Relaxed surfaces of ScNbO4 (C2/m)

Miller indices refer to the conventional cell with roughly a = 12.9 Å, b = 3.9 Å, c = 6.9 Å, beta = 107.1°. A slab's termination, or an adsorbate's site, needn't be the most stable one. Unless it was free, the lattice is the bulk crystal's, which may come from another functional.

A (001) slab with H2O added as an adsorbate (2 H, 8 Nb, 33 O and 8 Sc atoms), relaxed in r2SCAN with the first 14 atoms held:
51
Lattice="1.9503 6.4352 0 -7.8013 0 0 0 0 26.2442" pbc="T T F"
O -3.907 0.147 6.169
O -0.005 0.147 6.169
O -3.906 3.932 6.292
O -0.005 3.932 6.292
O -5.856 2.296 6.509
O -1.956 2.295 6.509
Sc -5.856 4.56 6.613
Sc -1.955 4.561 6.613
Nb -3.906 1.891 6.796
Nb -0.005 1.891 6.796
O -3.906 1.754 8.589
O -0.005 1.754 8.589
O -5.856 4.679 8.616
O -1.956 4.68 8.616
Nb -5.857 4.579 10.424
Nb -1.955 4.57 10.422
Sc -3.908 1.948 10.586
Sc -0.004 1.941 10.589
O -3.906 4.159 10.568
O -0.006 4.162 10.57
O -5.858 2.511 10.929
O -1.955 2.508 10.924
O -5.853 6.364 10.991
O -1.96 6.364 10.995
O -1.957 4.494 12.743
O -3.906 1.913 12.815
O -0.005 1.909 12.826
O -5.856 4.502 12.761
Sc -5.858 2.481 13.146
Sc -1.954 2.475 13.149
O -5.857 0.263 13.196
O -1.956 0.265 13.179
Nb -1.956 6.287 13.309
Nb -5.858 6.285 13.362
O -5.866 2.695 15.143
O -1.94 6.17 15.118
O -1.943 2.684 15.151
O -5.873 6.178 15.163
Nb -5.853 2.521 16.928
Nb -1.954 2.543 16.941
Sc -1.951 6.299 17.103
O -3.901 2.15 17.207
O -0.006 2.119 17.237
Sc -5.842 6.325 17.221
O -5.83 0.497 17.417
O -1.982 0.515 17.484
O -5.854 4.241 17.615
O -1.938 4.283 17.589
H -6.039 5.157 19.448
O 1.741 6.125 19.527
H 0.803 6.35 19.583

A (001) slab with NH3 added as an adsorbate (3 H, 1 N, 8 Nb, 32 O and 8 Sc atoms), relaxed in r2SCAN with the first 14 atoms held:
52
Lattice="1.9503 6.4352 0 -7.8013 0 0 0 0 26.2442" pbc="T T F"
O -3.907 0.147 6.169
O -0.005 0.147 6.169
O -3.906 3.932 6.292
O -0.005 3.932 6.292
O -5.856 2.296 6.509
O -1.956 2.295 6.509
Sc -5.856 4.56 6.613
Sc -1.955 4.561 6.613
Nb -3.906 1.891 6.796
Nb -0.005 1.891 6.796
O -3.906 1.754 8.589
O -0.005 1.754 8.589
O -5.856 4.679 8.616
O -1.956 4.68 8.616
Nb -5.852 4.565 10.422
Nb -1.951 4.559 10.423
Sc -3.9 1.946 10.586
Sc -0.01 1.946 10.587
O -3.906 4.175 10.56
O -0.004 4.172 10.56
O -5.854 2.52 10.926
O -1.953 2.524 10.926
O -5.848 6.367 10.989
O -1.936 6.364 10.99
O -5.866 4.5 12.744
O -3.898 1.922 12.812
O -0.005 1.919 12.82
O -1.963 4.495 12.753
O -5.853 0.267 13.145
O -1.947 0.258 13.176
Sc -5.851 2.49 13.153
Sc -1.95 2.494 13.214
Nb -5.855 6.302 13.296
Nb -1.956 6.305 13.282
O -5.823 6.172 15.107
O -1.975 6.213 15.088
O -1.95 2.627 15.211
O -5.852 2.686 15.157
Nb -5.856 2.539 16.949
Nb -1.948 2.553 17.035
Sc -5.859 6.291 17.089
Sc -1.95 6.335 17.066
O -3.907 2.149 17.253
O 0.007 2.154 17.256
O -1.941 0.459 17.413
O -5.858 0.526 17.466
O -1.952 4.359 17.506
O -5.841 4.285 17.611
N -1.945 2.507 19.487
H -2.75 3.036 19.798
H -1.11 2.997 19.783
H -1.962 1.589 19.913

A (001) slab with NH3 added as an adsorbate (3 H, 1 N, 8 Nb, 32 O and 8 Sc atoms), relaxed in r2SCAN with the first 14 atoms held:
52
Lattice="1.9503 6.4352 0 -7.8013 0 0 0 0 26.2442" pbc="T T F"
O -3.907 0.147 6.169
O -0.005 0.147 6.169
O -3.906 3.932 6.292
O -0.005 3.932 6.292
O -5.856 2.296 6.509
O -1.956 2.295 6.509
Sc -5.856 4.56 6.613
Sc -1.955 4.561 6.613
Nb -3.906 1.891 6.796
Nb -0.005 1.891 6.796
O -3.906 1.754 8.589
O -0.005 1.754 8.589
O -5.856 4.679 8.616
O -1.956 4.68 8.616
Nb -5.853 4.575 10.425
Nb -1.951 4.565 10.423
Sc -3.907 1.945 10.583
Sc -0.003 1.936 10.587
O -3.905 4.168 10.564
O -0.006 4.169 10.565
O -5.855 2.519 10.929
O -1.952 2.516 10.924
O -5.845 6.364 10.986
O -1.944 6.365 10.992
O -1.962 4.497 12.743
O -3.902 1.909 12.812
O -0.003 1.903 12.822
O -5.863 4.507 12.767
Sc -5.854 2.49 13.142
Sc -1.948 2.482 13.146
O -5.85 0.257 13.19
O -1.952 0.26 13.194
Nb -1.955 6.295 13.302
Nb -5.854 6.296 13.368
O -5.876 2.683 15.135
O -1.924 2.7 15.145
O -1.951 6.167 15.114
O -5.851 6.191 15.168
Nb -5.852 2.518 16.922
Nb -1.948 2.54 16.931
Sc -1.949 6.293 17.091
O -0.003 2.123 17.234
O -3.896 2.161 17.173
Sc -5.858 6.312 17.246
O -5.817 0.514 17.472
O -1.98 0.528 17.47
O -5.853 4.241 17.599
O -1.936 4.281 17.599
N -5.849 6.269 19.614
H -5.963 5.278 19.794
H -6.919 0.132 20.015
H -0.754 0.336 20.062

A (001) slab with NH3 added as an adsorbate (3 H, 1 N, 8 Nb, 32 O and 8 Sc atoms), relaxed in r2SCAN with the first 14 atoms held:
52
Lattice="1.9503 6.4352 0 -7.8013 0 0 0 0 26.2442" pbc="T T F"
O -3.907 0.147 6.169
O -0.005 0.147 6.169
O -3.906 3.932 6.292
O -0.005 3.932 6.292
O -5.856 2.296 6.509
O -1.956 2.295 6.509
Sc -5.856 4.56 6.613
Sc -1.955 4.561 6.613
Nb -3.906 1.891 6.796
Nb -0.005 1.891 6.796
O -3.906 1.754 8.589
O -0.005 1.754 8.589
O -5.856 4.679 8.616
O -1.956 4.68 8.616
Nb -5.859 4.579 10.424
Nb -1.957 4.57 10.422
Sc -3.91 1.947 10.585
Sc -0.006 1.939 10.588
O -3.909 4.16 10.568
O -0.009 4.161 10.569
O -5.859 2.51 10.928
O -1.957 2.508 10.924
O -5.861 6.365 10.99
O -1.961 6.365 10.994
O -1.952 4.494 12.74
O -3.905 1.914 12.816
O -0.006 1.91 12.826
O -5.854 4.503 12.761
Sc -5.858 2.484 13.144
Sc -1.953 2.477 13.149
O -5.854 0.264 13.183
O -1.956 0.266 13.19
Nb -1.956 6.287 13.307
Nb -5.855 6.288 13.365
O -5.877 2.679 15.141
O -1.961 6.162 15.117
O -1.94 2.697 15.151
O -5.856 6.186 15.163
Nb -5.86 2.521 16.928
Nb -1.957 2.54 16.938
Sc -1.958 6.295 17.096
O -3.905 2.149 17.211
Sc -5.864 6.304 17.242
O -0.012 2.127 17.262
O -5.832 0.5 17.459
O -1.986 0.509 17.454
O -5.863 4.241 17.604
O -1.952 4.278 17.611
N -5.865 6.272 19.601
H -5.046 5.761 19.905
H 1.115 5.759 19.897
H -0.018 0.743 20.05

A (001) slab (8 Nb, 32 O and 8 Sc atoms), relaxed in r2SCAN with the first 14 atoms held:
48
Lattice="1.9503 6.4352 0 -7.8013 0 0 0 0 26.2442" pbc="T T F"
O -3.907 0.147 6.169
O -0.005 0.147 6.169
O -3.906 3.932 6.292
O -0.005 3.932 6.292
O -5.856 2.296 6.509
O -1.956 2.295 6.509
Sc -5.856 4.56 6.613
Sc -1.955 4.561 6.613
Nb -3.906 1.891 6.796
Nb -0.005 1.891 6.796
O -3.906 1.754 8.589
O -0.005 1.754 8.589
O -5.856 4.679 8.616
O -1.956 4.68 8.616
Nb -5.856 4.572 10.422
Nb -1.956 4.572 10.423
Sc -3.906 1.946 10.588
Sc -0.006 1.946 10.588
O -3.906 4.161 10.568
O -0.005 4.161 10.568
O -5.856 2.511 10.926
O -1.956 2.511 10.926
O -5.856 6.363 10.994
O -1.955 6.363 10.995
O -3.906 1.914 12.819
O -0.005 1.914 12.819
O -5.857 4.497 12.751
O -1.956 4.497 12.751
O -5.856 0.264 13.177
O -1.956 0.264 13.177
Sc -5.856 2.479 13.157
Sc -1.956 2.479 13.157
Nb -5.856 6.288 13.323
Nb -1.956 6.288 13.323
O -5.856 6.181 15.129
O -1.956 6.18 15.129
O -5.856 2.672 15.156
O -1.955 2.672 15.156
Nb -5.856 2.535 16.948
Nb -1.956 2.535 16.948
Sc -5.856 6.3 17.132
Sc -1.956 6.3 17.132
O -3.906 2.131 17.235
O -0.005 2.131 17.236
O -5.856 0.494 17.453
O -1.956 0.494 17.453
O -5.856 4.279 17.576
O -1.955 4.279 17.576
